Relaxed point defects in B4C (R-3m)

Each is one defect in a periodic cell, named by the atoms that it adds and removes. Nearby atoms may have rearranged, and its site needn't be the most stable one. Unless it was free, the lattice is the bulk crystal's, which may come from another functional.

B in place of one C atom (B229C56, charge -1), relaxed in r2SCAN:
285
Lattice="-5.6324 0 12.0761 0 13.0074 -4.0254 -8.4486 -8.1296 -8.0507" pbc="T T T"
B -8.452 3.821 -10.702
B -7.537 5.406 -10.703
B -7.54 1.091 -9.43
B -8.451 2.663 -9.439
B -6.533 5.984 -9.437
C -8.449 -1.63 -8.735
B -8.451 -0.009 -8.366
B -7.045 2.44 -8.377
B -5.638 4.878 -8.374
B -8.45 3.296 -7.764
B -7.082 5.668 -7.762
B -8.451 -6.499 -7.739
B -9.862 0.814 -7.734
B -7.039 0.815 -7.734
C -8.451 4.877 -7.471
C -8.449 -4.88 -7.367
B -6.545 -2.724 -6.675
B -8.451 0.582 -6.675
B -9.358 2.169 -6.682
B -7.543 2.168 -6.682
B -5.65 5.446 -6.68
B -6.558 7.019 -6.682
B -4.731 7.026 -6.677
C -8.45 -4.88 -6.038
C -5.638 0.005 -6.037
B -8.451 4.877 -6.038
B -9.361 -2.153 -5.401
B -7.539 -2.153 -5.4
B -8.45 -0.57 -5.403
B -10.344 2.735 -5.394
B -6.557 2.734 -5.394
B -4.73 2.727 -5.398
B -11.251 4.307 -5.395
B -5.65 4.307 -5.395
B -3.735 7.598 -5.402
B -2.82 9.179 -5.403
C -8.45 -4.877 -4.716
C -5.635 0 -4.71
C -2.819 4.875 -4.711
C -8.45 4.877 -4.605
B -9.857 -5.695 -4.351
B -7.044 -5.695 -4.351
B -8.45 -3.261 -4.341
B -9.863 -0.81 -4.343
B -7.037 -0.81 -4.343
B -4.232 -0.81 -4.342
B -11.263 1.622 -4.34
B -5.638 1.622 -4.339
B -9.819 4.086 -4.314
B -7.081 4.086 -4.314
B -4.226 4.067 -4.341
B -8.45 6.458 -4.312
B -2.821 6.495 -4.343
B -4.233 8.943 -4.343
B -1.406 8.943 -4.345
B -9.82 -7.339 -3.737
B -5.638 -4.876 -3.711
B -9.863 -2.443 -3.708
B -7.038 -2.443 -3.708
B -4.233 -2.443 -3.708
B -8.45 0.008 -3.709
B -9.857 2.442 -3.7
B -7.044 2.442 -3.699
B -4.219 2.434 -3.707
B -11.262 4.876 -3.701
B -5.638 4.876 -3.701
B -7.045 7.313 -3.7
B -4.235 7.311 -3.708
B -1.406 7.311 -3.71
B -2.819 9.761 -3.711
C -11.266 -3.253 -3.34
C -5.635 -3.253 -3.339
C -8.451 1.624 -3.335
C -2.814 1.623 -3.341
C -5.634 6.503 -3.335
B -10.343 -5.988 -2.656
B -9.362 -1.1 -2.65
B -3.73 -1.1 -2.65
B -2.819 7.075 -2.651
B -3.73 8.656 -2.651
B -1.907 8.653 -2.652
B -8.451 -2.683 -2.647
B -2.819 -2.68 -2.649
B -7.539 -1.1 -2.65
B -11.273 2.196 -2.644
B -5.629 2.196 -2.644
B -12.183 3.774 -2.647
B -10.366 3.771 -2.639
B -6.532 3.77 -2.639
B -4.717 3.774 -2.645
B -8.45 7.092 -2.638
C -11.263 -3.258 -2.013
C -5.638 -3.257 -2.013
C -8.451 1.627 -2.012
C -2.819 1.626 -2.015
C -5.636 6.503 -2.012
C -0.002 6.503 -2.01
C -2.816 11.381 -2.012
B -9.358 -5.421 -1.368
B -7.543 -5.421 -1.369
B -8.451 -3.834 -1.374
B -12.179 -0.53 -1.374
B -10.355 -0.529 -1.375
B -6.547 -0.528 -1.375
B -4.723 -0.53 -1.374
B -11.269 1.05 -1.376
B -5.632 1.05 -1.376
B -13.174 4.348 -1.378
B -9.364 4.348 -1.372
B -7.535 4.348 -1.372
B -3.727 4.348 -1.375
B -1.905 4.35 -1.375
B -8.449 5.933 -1.373
B -2.818 5.93 -1.377
B -6.546 9.231 -1.373
B -4.722 9.228 -1.374
B -0.913 9.22 -1.38
C -11.265 -3.255 -0.686
C -5.635 -3.254 -0.686
C -8.451 1.627 -0.683
C -2.819 1.626 -0.688
C -11.264 6.503 -0.684
C -5.634 6.504 -0.684
C -2.818 11.381 -0.689
B -9.862 -4.068 -0.315
B -7.039 -4.068 -0.316
B -11.266 -1.636 -0.316
B -5.635 -1.635 -0.315
B -12.68 0.813 -0.316
B -9.853 0.816 -0.317
B -7.049 0.817 -0.317
B -4.221 0.813 -0.316
B -1.415 0.814 -0.321
B -8.45 3.246 -0.311
B -2.817 3.245 -0.315
B -12.669 5.692 -0.321
B -9.862 5.692 -0.313
B -7.036 5.693 -0.314
B -4.232 5.694 -0.318
B -1.404 5.692 -0.317
B -5.634 8.122 -0.314
B -4.217 10.573 -0.317
B -1.407 10.57 -0.326
B -12.666 -5.696 0.316
B -9.856 -5.695 0.327
B -8.45 -3.245 0.317
B -12.681 -0.819 0.318
B -9.854 -0.816 0.317
B -7.048 -0.816 0.318
B -4.22 -0.818 0.318
B -1.416 -0.817 0.315
B -11.268 1.632 0.316
B -5.634 1.631 0.315
B -12.671 4.062 0.314
B -9.864 4.062 0.322
B -7.037 4.062 0.322
B -4.231 4.062 0.317
B -1.402 4.06 0.318
B -8.449 6.508 0.319
B -2.818 6.511 0.315
B -7.046 8.941 0.32
B -4.219 8.941 0.318
C -11.267 -6.504 0.69
C -8.451 -1.623 0.684
C -2.818 -1.628 0.685
C -11.269 3.251 0.684
C -5.633 3.25 0.688
C -8.45 8.131 0.689
C -2.817 8.13 0.686
B -13.169 -4.352 1.375
B -9.361 -4.345 1.38
B -7.539 -4.345 1.38
B -11.267 -1.054 1.376
B -5.634 -1.054 1.377
B -12.18 0.523 1.375
B -10.356 0.527 1.376
B -6.547 0.527 1.375
B -4.724 0.527 1.375
B -0.918 0.528 1.372
B -8.451 3.826 1.381
B -2.819 3.826 1.376
B -9.359 5.406 1.379
B -7.538 5.405 1.379
B -3.729 5.405 1.374
B -1.905 5.405 1.375
B -5.632 8.704 1.378
B -6.544 10.284 1.377
B -4.718 10.285 1.377
C -11.264 -6.505 2.014
C -8.45 -1.627 2.011
C -11.269 3.252 2.013
C -5.633 3.25 2.015
C -8.451 8.129 2.015
C -2.814 8.134 2.013
B -11.266 -2.199 2.65
B -3.735 1.102 2.646
B -1.919 1.106 2.639
B -2.824 2.68 2.645
B -10.35 5.98 2.648
B -11.26 7.559 2.645
B -5.632 7.556 2.65
B -12.177 -3.78 2.65
B -10.353 -3.776 2.651
B -5.633 -2.199 2.651
B -9.363 1.099 2.651
B -7.539 1.099 2.651
B -8.451 2.679 2.652
B -6.545 5.976 2.651
B -4.721 5.976 2.651
B -3.722 10.858 2.652
C -8.449 -1.625 3.338
C -11.266 3.251 3.336
C -5.638 3.253 3.342
C -8.447 8.13 3.342
C -2.816 8.13 3.34
B -11.265 -4.885 3.71
B -12.679 -2.437 3.709
B -9.852 -2.434 3.708
B -7.046 -2.435 3.711
B -8.451 -0.006 3.71
B -2.814 0 3.701
B -9.867 2.443 3.709
B -7.038 2.442 3.71
B -4.233 2.442 3.708
B -5.634 4.871 3.71
B -9.852 7.32 3.708
B -7.046 7.319 3.709
B -4.218 7.319 3.709
B -8.45 9.749 3.709
B -4.226 12.197 3.71
B -12.679 -4.069 4.343
B -9.852 -4.066 4.342
B -11.266 -1.617 4.342
B -5.631 -1.618 4.343
B -9.865 0.811 4.344
B -7.036 0.81 4.344
B -4.226 0.809 4.342
B -8.453 3.258 4.344
B -2.815 3.254 4.34
B -9.859 5.687 4.342
B -7.049 5.687 4.343
B -4.219 5.686 4.343
B -5.634 8.135 4.342
B -7.037 10.565 4.342
B -4.233 10.564 4.343
C -11.268 0.002 4.712
C -5.633 0.001 4.712
C -8.451 4.878 4.711
C -5.637 9.753 4.71
B -11.263 -4.303 5.402
B -10.354 -2.723 5.4
B -8.451 0.573 5.403
B -2.802 0.568 5.395
B -3.722 2.148 5.399
B -9.366 2.154 5.403
B -7.54 2.152 5.402
B -5.634 5.45 5.402
B -6.546 7.029 5.401
B -4.722 7.029 5.401
C -5.628 0 6.038
C -8.456 4.876 6.038
C -5.634 9.755 6.037
B -9.362 -2.153 6.675
B -7.538 -2.153 6.676
B -8.45 -0.574 6.675
B -6.544 2.723 6.675
B -4.718 2.722 6.674
B -5.633 4.303 6.674
B -7.541 7.6 6.674
C -5.633 -0.002 7.365
C -5.635 9.752 7.363
B -7.035 -0.811 7.733
B -5.631 1.618 7.733
B -7.048 4.066 7.733
B -4.219 4.065 7.733
B -5.635 11.375 7.733
B -8.45 0.005 8.367
B -7.046 2.434 8.367
B -5.634 4.883 8.367
C -5.636 6.502 8.738
B -7.539 -1.1 9.425
B -5.632 2.197 9.425
B -6.545 3.777 9.426
B -6.547 -0.529 10.698
B -5.634 1.05 10.696
